Relaxed crystal structures

Sc3B5O12 (Pmna), relaxed in r2SCAN:
{"group": "Pmna", "cell": {"a": 12.436, "b": 4.433, "c": 12.22}, "sites": [["Sc", "4e", 0.1299, 0, 0], ["Sc", "8i", 0.1358, 0.0135, 0.3047], ["B", "4f", 0.3376, 0.5, 0], ["B", "4h", 0, 0.4613, 0.369], ["B", "4h", 0, 0.4677, 0.1455], ["B", "8i", 0.2022, 0.4572, 0.8502], ["O", "4g", 0.25, 0.6794, 0.25], ["O", "4h", 0, 0.2386, 0.0639], ["O", "4h", 0, 0.2247, 0.6451], ["O", "4h", 0, 0.3002, 0.2573], ["O", "8i", 0.0944, 0.3283, 0.858], ["O", "8i", 0.0967, 0.3347, 0.4219], ["O", "8i", 0.2038, 0.2213, 0.1531], ["O", "8i", 0.2332, 0.2963, 0.5625]]}

Lu3Ga5O12 (Ia-3d), relaxed in r2SCAN:
{"group": "Ia-3d", "cell": {"a": 12.172}, "sites": [["Lu", "24c", 0.125, 0, 0.25], ["Ga", "16a", 0, 0, 0], ["Ga", "24d", 0.375, 0, 0.25], ["O", "96h", -0.0266, 0.057, 0.1505]]}

Tm3Al5O12 (Pm), relaxed in r2SCAN:
{"group": "Pm", "cell": {"a": 5.248, "b": 7.31, "c": 5.048, "beta": 92.93}, "sites": [["Al", "1a", 0.05, 0, 0], ["Tm", "1b", 0.4592, 0.5, 0.4699], ["Tm", "1b", 0.9533, 0.5, 0.0026], ["Tm", "1a", 0.5858, 0, 0.5032], ["Al", "2c", 0.0287, 0.2465, 0.4866], ["Al", "2c", 0.4973, 0.2488, -0.0072], ["O", "1a", 0.4198, 0, 0.0684], ["O", "1b", 0.0359, 0.5, 0.5851], ["O", "1b", 0.5478, 0.5, 0.8973], ["O", "1a", 0.9902, 0, 0.3509], ["O", "2c", 0.3428, 0.2121, 0.6645], ["O", "2c", 0.8567, 0.1766, 0.807], ["O", "2c", 0.7161, 0.2897, 0.2914], ["O", "2c", 0.2184, 0.3089, 0.1877]]}
